Relaxed structures from a DFT study of gaseous RuCp2; name: bis(cyclopentadienyl)ruthenium

They can include metastable forms and fragments. An ion may have rearranged or come apart. Learned potentials proposed many of the starting structures.

The neutral form of RuCp2 (10 C, 10 H and 1 Ru atoms, singlet), relaxed in ωB97X-D3(BJ):
21
pbc="F F F"
Ru 0 0 0
C -0.089 -0.231 -2.152
C 1.065 0.543 -1.807
C 0.619 1.732 -1.145
C -0.811 1.693 -1.082
C -1.249 0.48 -1.704
H -0.086 -1.187 -2.674
H 2.1 0.28 -2.021
H 1.254 2.531 -0.767
H -1.454 2.457 -0.647
H -2.283 0.159 -1.825
C 0.097 -1.918 1.004
C -1.063 -1.207 1.452
C -0.625 0.006 2.075
C 0.806 0.045 2.011
C 1.251 -1.144 1.349
H 0.1 -2.882 0.499
H -2.096 -1.536 1.348
H -1.266 0.762 2.527
H 1.443 0.835 2.406
H 2.287 -1.417 1.152

The cation of RuCp2 (10 C, 10 H and 1 Ru atoms, charge +1, doublet), relaxed in ωB97X-D3(BJ):
21
pbc="F F F"
Ru -0.015 -0.005 -0.002
C -0.077 -0.185 -2.217
C 1.075 0.556 -1.797
C 0.613 1.742 -1.132
C -0.819 1.722 -1.148
C -1.237 0.539 -1.822
H -0.069 -1.137 -2.749
H 2.114 0.284 -1.982
H 1.239 2.533 -0.72
H -1.477 2.479 -0.721
H -2.269 0.226 -1.98
C 0.077 -1.951 1.063
C -1.057 -1.252 1.567
C -0.609 -0.03 2.143
C 0.815 0.031 2.008
C 1.242 -1.164 1.338
H 0.059 -2.918 0.561
H -2.094 -1.582 1.496
H -1.243 0.726 2.606
H 1.46 0.827 2.379
H 2.271 -1.441 1.109
